Relaxed structures from a DFT study of an adlayer of atomic Ni on Ni/Si-terminated NiSi(111)

They can include metastable forms and reference structures, such as a clean host or a free molecule. Learned potentials proposed many of the starting structures, and made any amorphous part.

A slab (Ni69Si48, net moment 1.1 μB), relaxed in rev-vdW-DF2 with the first 51 atoms held:
117
Lattice="12.2077 0 0 -3.6401 9.4845 0 0 0 25" pbc="T T F"
Si 10.925 0.632 6
Si 5.643 3.794 6
Si 0.36 6.955 6
Ni 10.224 2.833 6.214
Ni 4.942 5.995 6.214
Ni -0.341 9.156 6.214
Si 5.426 0.475 6.349
Si 0.144 3.637 6.349
Si 7.069 6.798 6.349
Si 1.746 1.488 6.425
Si 8.671 4.65 6.425
Si 3.389 7.811 6.425
Ni 3.874 2.291 6.56
Ni -1.409 5.453 6.56
Ni 5.516 8.614 6.56
Si 8.455 1.331 6.774
Si 3.172 4.492 6.774
Si -2.11 7.654 6.774
Ni 6.365 2.25 7.511
Ni 1.083 5.412 7.511
Ni 8.008 8.573 7.511
Ni -0.119 1.743 7.78
Ni 6.806 4.905 7.78
Ni 1.523 8.066 7.78
Si 9.998 2.662 8.517
Si 4.716 5.824 8.517
Si -0.567 8.985 8.517
Ni 2.372 1.702 8.731
Ni 9.297 4.863 8.731
Ni 4.015 8.025 8.731
Si 6.102 0.357 8.942
Si 4.499 2.505 8.866
Si 0.82 3.518 8.942
Si -0.783 5.667 8.866
Si 7.745 6.68 8.942
Si 6.142 8.828 8.866
Ni 8.229 1.16 9.077
Ni 2.947 4.321 9.077
Ni -2.336 7.483 9.077
Si 0.603 0.2 9.291
Si 7.528 3.361 9.291
Si 2.246 6.522 9.291
Ni 10.721 1.119 10.028
Ni 5.438 4.28 10.028
Ni 0.156 7.441 10.028
Ni 4.236 0.612 10.296
Ni -1.046 3.773 10.296
Ni 5.879 6.934 10.296
Si 2.147 1.531 11.033
Si 9.072 4.692 11.033
Si 3.789 7.854 11.033
Ni 1.39 3.661 11.269
Si -0.049 5.546 11.31
Ni 6.694 0.488 11.546
Si 5.174 2.333 11.521
Ni 7.321 3.024 11.536
Ni 2.096 6.176 11.459
Ni 8.392 6.864 11.467
Si 6.879 8.657 11.523
Si 8.894 1.263 11.631
Si 3.564 4.357 11.559
Si -1.622 7.643 11.608
Ni -3.22 9.414 11.574
Si -0.417 2.196 11.706
Si 6.515 5.31 11.731
Si 1.225 8.47 11.81
Ni 4.59 6.239 12.305
Ni 2.849 0.047 12.493
Ni 9.78 3.153 12.533
Ni -1.668 5.686 12.847
Ni 5.066 8.705 12.907
Ni 3.448 2.543 13.031
Ni 8.112 4.797 13.099
Ni 1.071 1.748 13.278
Ni 2.716 7.536 13.35
Ni 10.688 1.054 13.368
Ni 0.742 5.171 13.404
Ni 5.872 2.079 13.726
Ni 0.199 7.582 13.66
Ni 5.722 4.495 13.798
Ni 7.446 8.306 13.842
Ni 3.249 5.024 13.859
Si 6.815 0.129 14.014
Si 8.814 6.65 13.969
Si -0.786 3.318 14.054
Si 4.134 0.464 14.254
Si 5.672 6.724 14.258
Si 1.702 3.508 14.528
Si 7.837 3.185 14.589
Si 0.807 0.092 14.77
Ni 9.762 4.631 14.964
Si 9.3 0.061 15.113
Si 1.784 6.347 15.144
Si -1.171 6.584 15.146
Si 4.194 3.426 15.327
Ni 9.822 2.203 15.43
Ni 4.092 7.974 15.392
Ni 2.596 1.699 15.474
Ni 7.435 5.605 15.501
Ni 1.748 8.59 15.593
Ni -0.809 8.731 15.738
Ni 7.453 1.308 15.803
Ni 0.221 2.247 15.799
Ni 0.029 4.7 15.776
Ni 4.774 5.602 16.028
Ni 9.022 7.649 15.964
Ni 4.971 1.436 16.097
Ni 11.237 0.224 16.163
Ni 6.252 3.519 16.158
Ni 6.391 7.623 16.201
Ni 2.483 4.514 16.378
Ni 8.527 3.759 16.783
Ni 0.368 6.852 16.861
Ni 1.227 0.394 17.035
Ni -1.978 5.733 17.043
Ni 2.851 6.832 17.022
Ni 10.834 3.408 17.177

A slab (Ni69Si48, net moment 1.2 μB), relaxed in rev-vdW-DF2 with the first 51 atoms held:
117
Lattice="12.2077 0 0 -3.6401 9.4845 0 0 0 25" pbc="T T F"
Si 10.925 0.632 6
Si 5.643 3.794 6
Si 0.36 6.955 6
Ni 10.224 2.833 6.214
Ni 4.942 5.995 6.214
Ni -0.341 9.156 6.214
Si 5.426 0.475 6.349
Si 0.144 3.637 6.349
Si 7.069 6.798 6.349
Si 1.746 1.488 6.425
Si 8.671 4.65 6.425
Si 3.389 7.811 6.425
Ni 3.874 2.291 6.56
Ni -1.409 5.453 6.56
Ni 5.516 8.614 6.56
Si 8.455 1.331 6.774
Si 3.172 4.492 6.774
Si -2.11 7.654 6.774
Ni 6.365 2.25 7.511
Ni 1.083 5.412 7.511
Ni 8.008 8.573 7.511
Ni -0.119 1.743 7.78
Ni 6.806 4.905 7.78
Ni 1.523 8.066 7.78
Si 9.998 2.662 8.517
Si 4.716 5.824 8.517
Si -0.567 8.985 8.517
Ni 2.372 1.702 8.731
Ni 9.297 4.863 8.731
Ni 4.015 8.025 8.731
Si 6.102 0.357 8.942
Si 4.499 2.505 8.866
Si 0.82 3.518 8.942
Si -0.783 5.667 8.866
Si 7.745 6.68 8.942
Si 6.142 8.828 8.866
Ni 8.229 1.16 9.077
Ni 2.947 4.321 9.077
Ni -2.336 7.483 9.077
Si 0.603 0.2 9.291
Si 7.528 3.361 9.291
Si 2.246 6.522 9.291
Ni 10.721 1.119 10.028
Ni 5.438 4.28 10.028
Ni 0.156 7.441 10.028
Ni 4.236 0.612 10.296
Ni -1.046 3.773 10.296
Ni 5.879 6.934 10.296
Si 2.147 1.531 11.033
Si 9.072 4.692 11.033
Si 3.789 7.854 11.033
Ni 1.373 3.732 11.264
Ni 6.601 0.5 11.421
Ni 7.282 3.001 11.427
Si -0.169 5.579 11.418
Ni 8.35 6.818 11.428
Si 8.778 1.198 11.536
Si 3.546 4.389 11.47
Ni 2.016 6.21 11.509
Si 6.913 8.609 11.467
Ni -3.183 9.408 11.488
Si 5.11 2.344 11.564
Si -1.716 7.62 11.71
Si -0.187 2.232 11.812
Si 6.631 5.267 11.84
Si 1.291 8.434 11.842
Ni 9.834 3.03 12.236
Ni 4.625 6.167 12.298
Ni -0.639 9.476 12.36
Ni 5.095 8.75 12.837
Ni 10.671 0.889 12.949
Ni 3.103 2.55 12.856
Ni -1.985 5.628 12.944
Ni 2.909 7.631 13.338
Ni 5.336 4.013 13.437
Ni 8.019 4.208 13.368
Ni 0.379 4.962 13.517
Ni 1.109 1.06 13.599
Ni -0.039 7.455 13.583
Ni 2.955 4.88 13.706
Ni 8.26 8.396 13.678
Ni 5.103 1.509 13.756
Si 6.978 0.324 13.908
Si 8.107 6.268 14.137
Si 10.804 3.493 14.162
Si 1.324 3.148 14.427
Si 3.254 0.268 14.527
Ni 9.039 2.045 14.516
Si 4.779 6.322 14.555
Si 6.821 2.783 14.704
Si 1.646 6.404 14.793
Si 6.45 9.426 14.882
Si -1.134 6.283 15.211
Ni 1.637 8.694 15.215
Si 3.865 3.085 15.276
Ni -0.578 1.723 15.394
Ni 9.345 4.719 15.377
Ni 4.415 8.476 15.355
Ni 6.813 4.925 15.52
Ni 6.592 7.299 15.516
Si -2.867 9.29 15.585
Ni -0.151 4.241 15.904
Ni 2.007 1.671 15.973
Ni 9.046 7.126 16.036
Ni 6.793 0.944 16.111
Ni 2.195 4.491 16.107
Ni -0.859 8.357 16.19
Ni 4.331 1.095 16.344
Ni 4.527 5.015 16.302
Ni 3.052 6.851 16.408
Ni 8.016 3.045 16.617
Ni 9.159 0.917 16.677
Ni 5.681 3.019 16.683
Ni 0.626 6.446 16.752
Ni 7.529 9.108 16.835
Ni 10.286 3.058 16.866
Ni -1.634 5.572 17.286

A slab (Ni69Si48), relaxed in rev-vdW-DF2 with the first 51 atoms held:
117
Lattice="12.2077 0 0 -3.6401 9.4845 0 0 0 25" pbc="T T F"
Si 10.925 0.632 6
Si 5.643 3.794 6
Si 0.36 6.955 6
Ni 10.224 2.833 6.214
Ni 4.942 5.995 6.214
Ni -0.341 9.156 6.214
Si 5.426 0.475 6.349
Si 0.144 3.637 6.349
Si 7.069 6.798 6.349
Si 1.746 1.488 6.425
Si 8.671 4.65 6.425
Si 3.389 7.811 6.425
Ni 3.874 2.291 6.56
Ni -1.409 5.453 6.56
Ni 5.516 8.614 6.56
Si 8.455 1.331 6.774
Si 3.172 4.492 6.774
Si -2.11 7.654 6.774
Ni 6.365 2.25 7.511
Ni 1.083 5.412 7.511
Ni 8.008 8.573 7.511
Ni -0.119 1.743 7.78
Ni 6.806 4.905 7.78
Ni 1.523 8.066 7.78
Si 9.998 2.662 8.517
Si 4.716 5.824 8.517
Si -0.567 8.985 8.517
Ni 2.372 1.702 8.731
Ni 9.297 4.863 8.731
Ni 4.015 8.025 8.731
Si 6.102 0.357 8.942
Si 4.499 2.505 8.866
Si 0.82 3.518 8.942
Si -0.783 5.667 8.866
Si 7.745 6.68 8.942
Si 6.142 8.828 8.866
Ni 8.229 1.16 9.077
Ni 2.947 4.321 9.077
Ni -2.336 7.483 9.077
Si 0.603 0.2 9.291
Si 7.528 3.361 9.291
Si 2.246 6.522 9.291
Ni 10.721 1.119 10.028
Ni 5.438 4.28 10.028
Ni 0.156 7.441 10.028
Ni 4.236 0.612 10.296
Ni -1.046 3.773 10.296
Ni 5.879 6.934 10.296
Si 2.147 1.531 11.033
Si 9.072 4.692 11.033
Si 3.789 7.854 11.033
Ni 1.377 3.681 11.338
Ni 6.673 0.517 11.399
Ni 8.345 6.865 11.361
Si 8.857 1.363 11.497
Si 5.143 2.359 11.538
Ni 7.291 3.097 11.549
Si 3.564 4.467 11.469
Si -0.12 5.53 11.465
Ni 2.015 6.244 11.505
Si -1.69 7.684 11.486
Si 6.803 8.7 11.48
Ni -3.266 9.415 11.549
Si -0.583 2.184 11.845
Si 6.444 5.321 11.772
Si 1.112 8.477 11.861
Ni 4.578 6.334 12.337
Ni 2.828 0.013 12.531
Ni 9.7 3.192 12.576
Ni -1.879 5.83 12.883
Ni 5.002 8.985 12.87
Ni 3.379 2.71 12.969
Ni 1.169 1.703 13.104
Ni 8.052 4.917 13.15
Ni 2.833 7.86 13.179
Ni 3.014 5.169 13.697
Ni 0.493 5.654 13.713
Ni 5.739 2.439 13.803
Si 8.506 6.975 13.821
Ni 7.334 8.825 13.764
Si 6.686 0.485 13.863
Ni 5.595 4.821 13.944
Ni 11.132 1.792 14.05
Si 1.356 3.641 14.123
Ni 0.596 8.109 14.079
Si 5.595 7.148 14.226
Si 4.019 0.889 14.341
Si -1.196 4.037 14.325
Si 0.702 0.407 14.847
Si 9.265 0.706 14.838
Si 7.653 3.612 14.852
Si -1.167 6.933 14.905
Si 2.344 6.849 15.141
Ni 9.407 5.354 15.297
Ni 4.078 8.534 15.332
Ni 2.369 2.058 15.439
Si 3.893 3.813 15.357
Ni 7.116 5.99 15.501
Ni 7.195 1.644 15.783
Ni 9.626 2.752 15.778
Ni 8.761 7.957 15.84
Ni -0.945 9.033 15.768
Ni 4.44 6.017 15.882
Ni 1.837 9.215 15.854
Ni 0.128 2.778 15.96
Ni 1.896 4.802 16.018
Ni 6.241 8.04 16.238
Ni 11.081 0.625 16.254
Ni 4.661 1.869 16.265
Ni 5.938 3.892 16.255
Ni -0.592 4.998 16.296
Ni 0.599 7.101 16.477
Ni 8.173 4.224 16.989
Ni 8.807 0.516 17.052
Ni 1.087 0.725 17.053
Ni -1.747 6.937 17.065
Ni 2.968 7.488 17.17

A slab (Ni69Si48), relaxed in rev-vdW-DF2 with the first 51 atoms held:
117
Lattice="12.2077 0 0 -3.6401 9.4845 0 0 0 25" pbc="T T F"
Si 10.925 0.632 6
Si 5.643 3.794 6
Si 0.36 6.955 6
Ni 10.224 2.833 6.214
Ni 4.942 5.995 6.214
Ni -0.341 9.156 6.214
Si 5.426 0.475 6.349
Si 0.144 3.637 6.349
Si 7.069 6.798 6.349
Si 1.746 1.488 6.425
Si 8.671 4.65 6.425
Si 3.389 7.811 6.425
Ni 3.874 2.291 6.56
Ni -1.409 5.453 6.56
Ni 5.516 8.614 6.56
Si 8.455 1.331 6.774
Si 3.172 4.492 6.774
Si -2.11 7.654 6.774
Ni 6.365 2.25 7.511
Ni 1.083 5.412 7.511
Ni 8.008 8.573 7.511
Ni -0.119 1.743 7.78
Ni 6.806 4.905 7.78
Ni 1.523 8.066 7.78
Si 9.998 2.662 8.517
Si 4.716 5.824 8.517
Si -0.567 8.985 8.517
Ni 2.372 1.702 8.731
Ni 9.297 4.863 8.731
Ni 4.015 8.025 8.731
Si 6.102 0.357 8.942
Si 4.499 2.505 8.866
Si 0.82 3.518 8.942
Si -0.783 5.667 8.866
Si 7.745 6.68 8.942
Si 6.142 8.828 8.866
Ni 8.229 1.16 9.077
Ni 2.947 4.321 9.077
Ni -2.336 7.483 9.077
Si 0.603 0.2 9.291
Si 7.528 3.361 9.291
Si 2.246 6.522 9.291
Ni 10.721 1.119 10.028
Ni 5.438 4.28 10.028
Ni 0.156 7.441 10.028
Ni 4.236 0.612 10.296
Ni -1.046 3.773 10.296
Ni 5.879 6.934 10.296
Si 2.147 1.531 11.033
Si 9.072 4.692 11.033
Si 3.789 7.854 11.033
Ni 1.385 3.695 11.311
Ni 6.671 0.516 11.421
Ni 8.344 6.862 11.376
Si 8.864 1.363 11.51
Si 5.143 2.37 11.509
Ni 7.301 3.09 11.533
Si 3.559 4.477 11.491
Si -0.118 5.534 11.457
Ni 2.019 6.267 11.519
Si -1.683 7.69 11.494
Si 6.807 8.7 11.455
Ni -3.265 9.405 11.549
Si -0.62 2.192 11.842
Si 6.427 5.31 11.777
Si 1.136 8.479 11.873
Ni 4.571 6.329 12.338
Ni 2.824 0.019 12.572
Ni 9.688 3.196 12.615
Ni 5.012 8.96 12.849
Ni -1.896 5.816 12.872
Ni 1.163 1.738 13.024
Ni 3.43 2.743 12.985
Ni 8.021 4.891 13.153
Ni 2.859 7.834 13.259
Ni 5.829 2.405 13.736
Ni 0.484 5.657 13.69
Ni 7.352 8.833 13.722
Ni 3.015 5.242 13.774
Si 8.449 6.941 13.82
Si 6.795 0.465 13.911
Si 1.393 3.666 14.049
Ni 5.546 4.78 13.952
Ni 11.189 1.821 14.071
Ni 0.602 8.058 14.058
Si 5.529 7.126 14.248
Si 4.176 0.851 14.288
Si -1.157 4.062 14.339
Si 0.739 0.336 14.716
Si 9.332 0.697 14.82
Si 7.648 3.574 14.854
Si -1.218 6.905 14.886
Ni 2.395 1.903 15.142
Ni 9.368 5.327 15.291
Si 2.46 6.956 15.377
Si 3.802 3.839 15.455
Ni 7.071 5.949 15.511
Ni 4.112 8.544 15.48
Ni -0.911 8.992 15.725
Ni 7.176 1.618 15.844
Ni 9.662 2.761 15.759
Ni 8.816 7.948 15.791
Ni 1.822 9.202 15.83
Ni 4.482 6.01 15.934
Ni 0.263 2.843 15.972
Ni 1.778 4.891 15.999
Ni 6.362 8.137 16.118
Ni 11.226 0.69 16.247
Ni 5.894 3.801 16.236
Ni 4.534 1.833 16.332
Ni -0.696 4.945 16.385
Ni 0.504 7.048 16.367
Ni 8.96 0.627 17.028
Ni 1.243 0.834 16.976
Ni 8.138 4.161 16.981
Ni -1.776 6.931 17.085
Ni 2.485 2.942 17.212
